Relaxed surfaces of Ti2N (P42/mnm)

Miller indices refer to the conventional cell with roughly a = 4.9 Å, c = 3.0 Å. A slab's termination, or an adsorbate's site, needn't be the most stable one. Unless it was free, the lattice is the bulk crystal's, which may come from another functional.

A (210) slab (16 N and 32 Ti atoms), relaxed in r2SCAN with the first 22 atoms held:
48
Lattice="6.0438 0 0 0 11.036 0 0 0 23.5288" pbc="T T F"
Ti 1.511 7.484 10.212
Ti 4.533 7.484 10.212
Ti 0 1.552 10.419
Ti 3.022 1.552 10.419
N 0 8.829 10.661
N 3.022 8.829 10.661
Ti 0 5.07 10.903
Ti 3.022 5.07 10.903
Ti 1.511 10.174 11.109
Ti 4.533 10.174 11.109
N 1.511 1.104 11.764
N 4.533 1.104 11.764
Ti 1.511 3.069 12.42
Ti 4.533 3.069 12.42
Ti 0 8.174 12.626
Ti 3.022 8.174 12.626
N 0 4.414 12.868
N 3.022 4.414 12.868
Ti 0 0.655 13.11
Ti 3.022 0.655 13.11
Ti 1.511 5.76 13.316
Ti 4.533 5.76 13.316
N 1.511 9.993 7.687
Ti 1.511 0.789 8.163
Ti 4.533 0.788 8.222
N 3.037 2.113 8.333
N 6.028 2.113 8.333
Ti 3.023 6.02 8.324
Ti 6.042 6.02 8.324
Ti 0.03 9.229 8.612
Ti 2.992 9.229 8.612
Ti 4.533 3.485 8.844
Ti 1.511 3.475 8.857
N 1.511 5.493 9.518
N 4.533 5.498 9.521
N 1.511 7.745 14.008
N 4.533 7.75 14.011
Ti 1.511 9.758 14.684
Ti 4.533 9.768 14.672
Ti 3.051 4.014 14.917
Ti 6.014 4.014 14.917
N 0.015 0.094 15.196
N 3.007 0.094 15.196
Ti 0.001 7.223 15.205
Ti 3.021 7.223 15.205
Ti 1.511 1.419 15.307
Ti 4.533 1.418 15.365
N 4.533 3.25 15.842

A (210) slab with F added as an adsorbate (1 F, 16 N and 32 Ti atoms), relaxed in r2SCAN with the first 25 atoms held:
49
Lattice="6.0438 0 0 0 11.036 0 0 0 23.5288" pbc="T T F"
N 1.511 9.993 6.437
Ti 1.511 0.789 6.913
Ti 4.533 0.788 6.972
N 3.037 2.113 7.083
N 6.028 2.113 7.083
Ti 3.023 6.02 7.074
Ti 6.042 6.02 7.074
Ti 0.03 9.229 7.362
Ti 2.992 9.229 7.362
Ti 1.511 3.475 7.607
Ti 4.533 3.485 7.594
N 1.511 5.493 8.268
N 4.533 5.498 8.271
Ti 1.511 7.484 8.962
Ti 4.533 7.484 8.962
Ti 0 1.552 9.169
Ti 3.022 1.552 9.169
N 0 8.829 9.411
N 3.022 8.829 9.411
Ti 0 5.07 9.653
Ti 3.022 5.07 9.653
Ti 1.511 10.174 9.859
Ti 4.533 10.174 9.859
N 1.511 1.104 10.514
N 4.533 1.104 10.514
Ti 4.533 3.062 11.221
Ti 1.511 3.055 11.275
Ti 0.011 8.263 11.429
Ti 3.01 8.262 11.43
N 0.004 4.427 11.628
N 3.018 4.427 11.628
Ti 3.025 0.578 11.841
Ti 6.041 0.578 11.841
Ti 1.511 5.815 12.018
Ti 4.533 5.82 11.958
N 1.511 7.761 12.798
N 4.533 7.786 12.769
Ti 4.533 9.827 13.389
Ti 1.511 9.769 13.464
Ti 3.046 4.08 13.664
Ti 6.019 4.078 13.664
N 0.015 0.14 13.956
N 3.007 0.14 13.956
Ti 1.511 1.459 14.015
Ti 3.087 7.233 14.03
Ti 5.98 7.232 14.029
Ti 4.533 1.463 14.087
N 4.532 3.308 14.57
F 4.531 7.101 15.439

A (210) slab with F added as an adsorbate (1 F, 16 N and 32 Ti atoms), relaxed in r2SCAN with the first 25 atoms held:
49
Lattice="6.0438 0 0 0 11.036 0 0 0 23.5288" pbc="T T F"
N 1.511 9.993 6.437
Ti 1.511 0.789 6.913
Ti 4.533 0.788 6.972
N 3.037 2.113 7.083
N 6.028 2.113 7.083
Ti 3.023 6.02 7.074
Ti 6.042 6.02 7.074
Ti 0.03 9.229 7.362
Ti 2.992 9.229 7.362
Ti 1.511 3.475 7.607
Ti 4.533 3.485 7.594
N 1.511 5.493 8.268
N 4.533 5.498 8.271
Ti 1.511 7.484 8.962
Ti 4.533 7.484 8.962
Ti 0 1.552 9.169
Ti 3.022 1.552 9.169
N 0 8.829 9.411
N 3.022 8.829 9.411
Ti 0 5.07 9.653
Ti 3.022 5.07 9.653
Ti 1.511 10.174 9.859
Ti 4.533 10.174 9.859
N 1.511 1.104 10.514
N 4.533 1.104 10.514
Ti 1.512 3.053 11.335
Ti 4.534 3.069 11.256
Ti 0.001 8.29 11.422
Ti 3.02 8.29 11.422
N 3.036 4.436 11.65
N 6.031 4.436 11.65
Ti 3.025 0.562 11.828
Ti 6.039 0.563 11.828
Ti 4.533 5.868 11.938
Ti 1.512 5.832 11.957
N 1.511 7.785 12.76
N 4.532 7.795 12.778
Ti 1.508 9.785 13.493
Ti 4.532 9.788 13.479
Ti 0.035 4.141 13.693
Ti 2.991 4.139 13.693
Ti 0.008 7.22 13.946
Ti 3.013 7.219 13.946
N 2.994 0.15 13.957
N 0.025 0.155 13.959
Ti 1.511 1.494 14.04
Ti 4.531 1.455 14.034
N 4.535 3.309 14.441
F 1.513 3.319 15.021

A (210) slab (16 N and 32 Ti atoms), relaxed in r2SCAN with the first 25 atoms held:
48
Lattice="6.0438 0 0 0 11.036 0 0 0 23.5288" pbc="T T F"
N 1.511 9.993 6.437
Ti 1.511 0.789 6.913
Ti 4.533 0.788 6.972
N 3.037 2.113 7.083
N 6.028 2.113 7.083
Ti 3.023 6.02 7.074
Ti 6.042 6.02 7.074
Ti 0.03 9.229 7.362
Ti 2.992 9.229 7.362
Ti 1.511 3.475 7.607
Ti 4.533 3.485 7.594
N 1.511 5.493 8.268
N 4.533 5.498 8.271
Ti 1.511 7.484 8.962
Ti 4.533 7.484 8.962
Ti 0 1.552 9.169
Ti 3.022 1.552 9.169
N 0 8.829 9.411
N 3.022 8.829 9.411
Ti 0 5.07 9.653
Ti 3.022 5.07 9.653
Ti 1.511 10.174 9.859
Ti 4.533 10.174 9.859
N 1.511 1.104 10.514
N 4.533 1.104 10.514
Ti 4.533 3.061 11.246
Ti 1.511 3.053 11.301
Ti 0 8.285 11.426
Ti 3.022 8.285 11.426
N 0.001 4.428 11.637
N 3.021 4.428 11.637
Ti 3.023 0.568 11.834
Ti 6.042 0.568 11.834
Ti 1.511 5.828 11.971
Ti 4.533 5.838 11.978
N 1.511 7.787 12.768
N 4.533 7.792 12.777
Ti 1.511 9.789 13.493
Ti 4.533 9.797 13.478
Ti 3.034 4.149 13.688
Ti 6.031 4.149 13.688
N 0.016 0.156 13.959
N 3.005 0.156 13.959
Ti 1.511 1.484 14.009
Ti 0.006 7.232 13.958
Ti 3.016 7.231 13.958
Ti 4.532 1.476 14.067
N 4.532 3.321 14.519
